Relaxed structures from a DFT study of Co(CH2CHCH) adsorbed on Co/Si-terminated CoSi(100)

They can include metastable forms and reference structures, such as a clean host or a free molecule. Learned potentials proposed many of the starting structures, and made any amorphous part.

A slab (C3Co49H4Si48, net moment 1.2 μB), relaxed in rev-vdW-DF2 with the first 48 atoms held:
104
Lattice="12.4992 0 0 -3.1248 9.3744 0 0 0 25" pbc="T T F"
Co 0 2.219 6
Co 6.25 2.219 6
Co 3.125 5.344 6
Co 9.374 5.344 6
Co 0 8.469 6
Co 6.25 8.469 6
Si 0.983 0 6.055
Si 7.232 0 6.055
Si 4.107 3.125 6.055
Si 10.357 3.125 6.055
Si 0.983 6.25 6.055
Si 7.232 6.25 6.055
Si 4.687 0.58 6.874
Si 10.937 0.58 6.874
Co 2.468 1.562 6.929
Co 8.718 1.562 6.929
Si 1.562 3.704 6.874
Si 7.812 3.704 6.874
Co -0.657 4.687 6.929
Co 5.593 4.687 6.929
Si -1.562 6.829 6.874
Si 4.687 6.829 6.874
Co 2.468 7.812 6.929
Co 8.718 7.812 6.929
Co 4.687 2.468 8.21
Co 10.937 2.468 8.21
Co 1.562 5.593 8.21
Co 7.812 5.593 8.21
Co -1.562 8.718 8.21
Co 4.687 8.718 8.21
Si 0.58 1.562 8.264
Si 6.829 1.562 8.264
Si 3.704 4.687 8.264
Si 9.954 4.687 8.264
Si 0.58 7.812 8.264
Si 6.829 7.812 8.264
Co 5.344 0 9.139
Co 11.594 0 9.139
Si 3.125 0.983 9.084
Si 9.374 0.983 9.084
Co 2.219 3.125 9.139
Co 8.469 3.125 9.139
Si 0 4.107 9.084
Si 6.25 4.107 9.084
Co -0.906 6.25 9.139
Co 5.344 6.25 9.139
Si 3.125 7.232 9.084
Si 9.374 7.232 9.084
Co 0.011 2.212 10.426
Co 6.255 2.208 10.422
Co 3.131 5.348 10.43
Co 9.386 5.338 10.427
Co 0.009 8.464 10.428
Co 6.285 8.474 10.41
Si 4.129 9.357 10.448
Si 4.104 3.135 10.492
Si 10.355 3.116 10.504
Si 0.977 6.253 10.505
Si 7.241 6.252 10.481
Si -2.141 9.372 10.502
Si 4.671 0.564 11.32
Si 10.957 0.565 11.312
Co 2.48 1.534 11.321
Co 8.76 1.537 11.348
Si 1.559 3.692 11.307
Si 7.814 3.704 11.32
Co -0.65 4.654 11.318
Co 5.612 4.675 11.309
Si -1.553 6.819 11.306
Si 4.703 6.813 11.273
Co 2.46 7.823 11.335
Co 8.743 7.787 11.307
Co 4.739 8.696 12.542
Si 6.846 1.456 12.572
Co 4.692 2.471 12.607
Co 10.94 2.452 12.63
Co 1.594 5.609 12.624
Co 7.844 5.638 12.6
Co -1.497 8.739 12.632
Si 3.733 4.662 12.843
Si 9.959 4.658 12.84
Si 0.587 1.551 12.86
Si 0.632 7.807 12.902
Si 6.858 7.813 12.852
Co 2.198 3.072 13.415
Co -0.921 6.194 13.406
Co 5.316 6.243 13.398
Si 3.216 7.152 13.414
Co 8.467 9.313 13.417
Si 3.214 0.96 13.494
Co 8.417 3.114 13.475
Si 0.072 4.048 13.471
Si 6.289 4.208 13.543
Si 9.47 7.19 13.463
Si 9.423 0.875 13.614
Co 2.282 9.333 13.554
Co 6.423 2.223 14.55
C 8.496 1.623 15.133
H 3.18 8.839 15.202
C 6.184 0.496 15.629
H 9.179 2.273 15.71
C 7.372 1.251 15.963
H 5.408 0.512 16.401
H 7.368 1.723 16.955

A slab (C3Co49H4Si48), relaxed in rev-vdW-DF2 with the first 48 atoms held:
104
Lattice="12.4992 0 0 -3.1248 9.3744 0 0 0 25" pbc="T T F"
Co 0 2.219 6
Co 6.25 2.219 6
Co 3.125 5.344 6
Co 9.374 5.344 6
Co 0 8.469 6
Co 6.25 8.469 6
Si 0.983 0 6.055
Si 7.232 0 6.055
Si 4.107 3.125 6.055
Si 10.357 3.125 6.055
Si 0.983 6.25 6.055
Si 7.232 6.25 6.055
Si 4.687 0.58 6.874
Si 10.937 0.58 6.874
Co 2.468 1.562 6.929
Co 8.718 1.562 6.929
Si 1.562 3.704 6.874
Si 7.812 3.704 6.874
Co -0.657 4.687 6.929
Co 5.593 4.687 6.929
Si -1.562 6.829 6.874
Si 4.687 6.829 6.874
Co 2.468 7.812 6.929
Co 8.718 7.812 6.929
Co 4.687 2.468 8.21
Co 10.937 2.468 8.21
Co 1.562 5.593 8.21
Co 7.812 5.593 8.21
Co -1.562 8.718 8.21
Co 4.687 8.718 8.21
Si 0.58 1.562 8.264
Si 6.829 1.562 8.264
Si 3.704 4.687 8.264
Si 9.954 4.687 8.264
Si 0.58 7.812 8.264
Si 6.829 7.812 8.264
Co 5.344 0 9.139
Co 11.594 0 9.139
Si 3.125 0.983 9.084
Si 9.374 0.983 9.084
Co 2.219 3.125 9.139
Co 8.469 3.125 9.139
Si 0 4.107 9.084
Si 6.25 4.107 9.084
Co -0.906 6.25 9.139
Co 5.344 6.25 9.139
Si 3.125 7.232 9.084
Si 9.374 7.232 9.084
Co 0.003 2.222 10.425
Co 6.258 2.21 10.43
Co 3.15 5.348 10.412
Co 9.382 5.342 10.422
Co 0.019 8.465 10.424
Co 6.264 8.467 10.429
Si 0.984 0.009 10.489
Si 7.233 0.005 10.495
Si 4.111 3.117 10.489
Si 10.351 3.129 10.502
Si 0.995 6.238 10.46
Si 7.238 6.249 10.505
Si 10.939 0.574 11.306
Co 8.721 1.535 11.321
Co 2.478 1.553 11.312
Si 1.558 3.696 11.286
Si 7.815 3.689 11.309
Co -0.656 4.684 11.322
Co 5.614 4.652 11.306
Si -1.568 6.815 11.307
Si 4.709 6.815 11.305
Co 2.51 7.795 11.311
Co 8.739 7.79 11.325
Si 4.693 0.556 11.351
Co 4.71 2.467 12.611
Co 10.975 2.498 12.618
Co 1.62 5.591 12.56
Co 7.877 5.609 12.627
Co -1.527 8.719 12.592
Co 4.73 8.732 12.615
Si 0.646 7.718 12.668
Si 0.6 1.572 12.836
Si 3.751 4.676 12.849
Si 6.819 1.498 12.901
Si 10.001 4.683 12.89
Si 6.87 7.801 12.857
Co 8.449 3.065 13.406
Co 2.178 3.151 13.401
Co 5.369 6.186 13.399
Co 8.463 9.336 13.413
Si 9.467 0.945 13.473
Si 6.34 4.046 13.467
Si 0.07 4.111 13.485
Co -0.894 6.255 13.46
Si 3.269 7.151 13.493
Si 9.48 7.226 13.516
Si 3.1 1.1 13.558
Co 2.239 9.185 13.584
Co 0.001 8.525 14.603
C 4.765 0.102 15.381
H 1.549 6.627 15.422
H 4.835 1.141 15.736
C 0.84 7.205 16.019
C 1.083 8.562 16.319
H 0.225 6.617 16.703
H 0.622 8.983 17.224

A slab (C3Co49H4Si48), relaxed in rev-vdW-DF2 with the first 48 atoms held:
104
Lattice="12.4992 0 0 -3.1248 9.3744 0 0 0 25" pbc="T T F"
Co 0 2.219 6
Co 6.25 2.219 6
Co 3.125 5.344 6
Co 9.374 5.344 6
Co 0 8.469 6
Co 6.25 8.469 6
Si 0.983 0 6.055
Si 7.232 0 6.055
Si 4.107 3.125 6.055
Si 10.357 3.125 6.055
Si 0.983 6.25 6.055
Si 7.232 6.25 6.055
Si 4.687 0.58 6.874
Si 10.937 0.58 6.874
Co 2.468 1.562 6.929
Co 8.718 1.562 6.929
Si 1.562 3.704 6.874
Si 7.812 3.704 6.874
Co -0.657 4.687 6.929
Co 5.593 4.687 6.929
Si -1.562 6.829 6.874
Si 4.687 6.829 6.874
Co 2.468 7.812 6.929
Co 8.718 7.812 6.929
Co 4.687 2.468 8.21
Co 10.937 2.468 8.21
Co 1.562 5.593 8.21
Co 7.812 5.593 8.21
Co -1.562 8.718 8.21
Co 4.687 8.718 8.21
Si 0.58 1.562 8.264
Si 6.829 1.562 8.264
Si 3.704 4.687 8.264
Si 9.954 4.687 8.264
Si 0.58 7.812 8.264
Si 6.829 7.812 8.264
Co 5.344 0 9.139
Co 11.594 0 9.139
Si 3.125 0.983 9.084
Si 9.374 0.983 9.084
Co 2.219 3.125 9.139
Co 8.469 3.125 9.139
Si 0 4.107 9.084
Si 6.25 4.107 9.084
Co -0.906 6.25 9.139
Co 5.344 6.25 9.139
Si 3.125 7.232 9.084
Si 9.374 7.232 9.084
Co 0.027 2.208 10.411
Co 6.263 2.217 10.421
Co 3.137 5.339 10.426
Co 9.391 5.344 10.432
Co 0.008 8.464 10.43
Co 6.259 8.479 10.43
Si 7.232 0.013 10.508
Si 4.111 3.112 10.496
Si 10.368 3.105 10.465
Si 0.983 6.253 10.488
Si 7.236 6.268 10.479
Si -2.141 9.366 10.497
Si 4.7 0.571 11.305
Si 10.939 0.562 11.306
Co 2.496 1.532 11.311
Si 1.576 3.69 11.299
Si 7.819 3.69 11.306
Co -0.626 4.655 11.29
Co 5.592 4.667 11.29
Si -1.562 6.812 11.343
Si 4.688 6.831 11.3
Co 2.479 7.789 11.31
Co 8.737 7.793 11.334
Co 8.715 1.577 11.351
Co 4.761 2.489 12.637
Co 10.999 2.466 12.568
Co 1.602 5.616 12.605
Co 7.8 5.585 12.573
Co -1.53 8.738 12.621
Co 4.735 8.745 12.628
Si 9.996 4.596 12.687
Si 0.614 1.543 12.841
Si 3.722 4.68 12.829
Si 6.859 7.802 12.848
Si 6.902 1.549 12.938
Si 0.582 7.771 12.852
Co 2.224 3.07 13.403
Si 0.116 4.058 13.45
Si 6.3 4.096 13.416
Co 5.325 6.203 13.408
Co 2.208 9.32 13.4
Co 8.441 9.355 13.428
Si 3.221 0.932 13.468
Si 9.457 0.98 13.522
Co -0.939 6.158 13.465
Si 3.215 7.197 13.464
Co 8.492 3.079 13.608
Si 9.438 7.267 13.595
Co 9.328 5.29 14.644
C 8.246 3.697 15.414
H 11.081 3.635 15.513
H 7.218 3.712 15.809
C 10.544 4.415 16.06
C 9.173 4.222 16.354
H -1.342 5.004 16.745
H 8.756 4.717 17.243

A slab (C3Co49H4Si48, net moment 1 μB), relaxed in rev-vdW-DF2 with the first 48 atoms held:
104
Lattice="12.4992 0 0 -3.1248 9.3744 0 0 0 25" pbc="T T F"
Co 0 2.219 6
Co 6.25 2.219 6
Co 3.125 5.344 6
Co 9.374 5.344 6
Co 0 8.469 6
Co 6.25 8.469 6
Si 0.983 0 6.055
Si 7.232 0 6.055
Si 4.107 3.125 6.055
Si 10.357 3.125 6.055
Si 0.983 6.25 6.055
Si 7.232 6.25 6.055
Si 4.687 0.58 6.874
Si 10.937 0.58 6.874
Co 2.468 1.562 6.929
Co 8.718 1.562 6.929
Si 1.562 3.704 6.874
Si 7.812 3.704 6.874
Co -0.657 4.687 6.929
Co 5.593 4.687 6.929
Si -1.562 6.829 6.874
Si 4.687 6.829 6.874
Co 2.468 7.812 6.929
Co 8.718 7.812 6.929
Co 4.687 2.468 8.21
Co 10.937 2.468 8.21
Co 1.562 5.593 8.21
Co 7.812 5.593 8.21
Co -1.562 8.718 8.21
Co 4.687 8.718 8.21
Si 0.58 1.562 8.264
Si 6.829 1.562 8.264
Si 3.704 4.687 8.264
Si 9.954 4.687 8.264
Si 0.58 7.812 8.264
Si 6.829 7.812 8.264
Co 5.344 0 9.139
Co 11.594 0 9.139
Si 3.125 0.983 9.084
Si 9.374 0.983 9.084
Co 2.219 3.125 9.139
Co 8.469 3.125 9.139
Si 0 4.107 9.084
Si 6.25 4.107 9.084
Co -0.906 6.25 9.139
Co 5.344 6.25 9.139
Si 3.125 7.232 9.084
Si 9.374 7.232 9.084
Co 0.017 2.244 10.427
Co 6.27 2.214 10.42
Co 3.141 5.339 10.421
Co 9.386 5.341 10.423
Co 0.006 8.466 10.415
Co 6.258 8.461 10.421
Si 0.978 0.016 10.461
Si 4.117 3.123 10.492
Si 10.359 3.144 10.505
Si 0.985 6.223 10.513
Si 7.231 6.243 10.495
Si 4.108 9.363 10.5
Si 4.72 0.568 11.296
Si 10.933 0.578 11.295
Co 2.494 1.538 11.292
Co 8.727 1.533 11.309
Si 1.583 3.694 11.301
Si 7.828 3.69 11.305
Co 5.621 4.653 11.311
Si -1.575 6.813 11.322
Si 4.69 6.806 11.314
Co 2.496 7.767 11.33
Co 8.718 7.799 11.292
Co -0.65 4.681 11.41
Co 4.756 2.463 12.6
Co 10.978 2.474 12.595
Co 1.629 5.552 12.641
Co 7.878 5.617 12.619
Si 0.516 7.864 12.643
Co 4.734 8.719 12.618
Co -1.568 8.78 12.558
Si 0.606 1.568 12.829
Si 6.863 7.806 12.84
Si 6.863 1.51 12.873
Si 3.767 4.669 12.865
Si 10.003 4.693 12.883
Co 2.292 3.038 13.363
Co 8.467 3.073 13.406
Co 5.382 6.185 13.408
Si 9.427 7.242 13.439
Co 8.452 9.341 13.411
Si 3.214 0.936 13.474
Si 9.462 0.945 13.466
Si 6.362 4.054 13.466
Co 2.174 9.283 13.455
Si 0.157 3.968 13.587
Co -0.955 6.291 13.565
Si 3.313 7.163 13.598
Co 1.256 7.196 14.563
C -0.343 6.647 15.417
C -0.275 4.08 15.454
C -0.973 5.407 15.563
H -0.92 3.239 15.742
H -0.784 7.526 15.924
H 10.537 5.382 16.043
H 0.652 4.05 16.051

A slab (C3Co49H4Si48, net moment 0.1 μB), relaxed in rev-vdW-DF2 with the first 48 atoms held:
104
Lattice="12.4992 0 0 -3.1248 9.3744 0 0 0 25" pbc="T T F"
Co 0 2.219 6
Co 6.25 2.219 6
Co 3.125 5.344 6
Co 9.374 5.344 6
Co 0 8.469 6
Co 6.25 8.469 6
Si 0.983 0 6.055
Si 7.232 0 6.055
Si 4.107 3.125 6.055
Si 10.357 3.125 6.055
Si 0.983 6.25 6.055
Si 7.232 6.25 6.055
Si 4.687 0.58 6.874
Si 10.937 0.58 6.874
Co 2.468 1.562 6.929
Co 8.718 1.562 6.929
Si 1.562 3.704 6.874
Si 7.812 3.704 6.874
Co -0.657 4.687 6.929
Co 5.593 4.687 6.929
Si -1.562 6.829 6.874
Si 4.687 6.829 6.874
Co 2.468 7.812 6.929
Co 8.718 7.812 6.929
Co 4.687 2.468 8.21
Co 10.937 2.468 8.21
Co 1.562 5.593 8.21
Co 7.812 5.593 8.21
Co -1.562 8.718 8.21
Co 4.687 8.718 8.21
Si 0.58 1.562 8.264
Si 6.829 1.562 8.264
Si 3.704 4.687 8.264
Si 9.954 4.687 8.264
Si 0.58 7.812 8.264
Si 6.829 7.812 8.264
Co 5.344 0 9.139
Co 11.594 0 9.139
Si 3.125 0.983 9.084
Si 9.374 0.983 9.084
Co 2.219 3.125 9.139
Co 8.469 3.125 9.139
Si 0 4.107 9.084
Si 6.25 4.107 9.084
Co -0.906 6.25 9.139
Co 5.344 6.25 9.139
Si 3.125 7.232 9.084
Si 9.374 7.232 9.084
Co 0.017 2.216 10.42
Co 6.266 2.215 10.428
Co 3.129 5.346 10.424
Co 9.381 5.334 10.424
Co 0.009 8.466 10.421
Co 6.278 8.475 10.418
Si 0.986 0.001 10.5
Si 4.107 3.141 10.484
Si 10.356 3.121 10.498
Si 7.232 6.245 10.49
Si 0.978 6.251 10.501
Si 4.123 9.364 10.471
Si 4.676 0.563 11.299
Si 10.96 0.569 11.3
Co 2.486 1.542 11.32
Si 1.565 3.7 11.303
Si 7.803 3.691 11.333
Co -0.65 4.655 11.315
Co 5.599 4.684 11.317
Si -1.557 6.813 11.301
Si 4.682 6.831 11.293
Co 2.474 7.801 11.308
Co 8.738 7.775 11.306
Co 8.753 1.548 11.354
Co 4.705 2.471 12.592
Co 10.968 2.47 12.612
Co 1.601 5.621 12.622
Co 7.845 5.597 12.608
Co -1.498 8.729 12.612
Co 4.749 8.735 12.581
Si 6.874 1.491 12.661
Si 3.729 4.7 12.846
Si 6.872 7.807 12.845
Si 0.613 1.557 12.854
Si 9.954 4.633 12.861
Si 0.627 7.804 12.878
Co 5.335 0.003 13.435
Co 2.213 3.086 13.406
Co -0.92 6.185 13.398
Co 5.3 6.275 13.409
Co 8.514 9.307 13.381
Si 3.219 0.966 13.51
Si 0.088 4.059 13.467
Si 3.195 7.247 13.483
Si 9.475 7.172 13.46
Si 9.529 0.867 13.601
Co 8.389 3.107 13.59
Si 6.26 4.23 13.569
Co 6.11 2.291 14.59
C 8.778 1.74 15.059
H 7.232 0.286 15.63
C 7.53 1.341 15.709
H 9.472 2.331 15.682
C 6.76 2.179 16.528
H 7.137 3.158 16.836
H 5.966 1.751 17.148
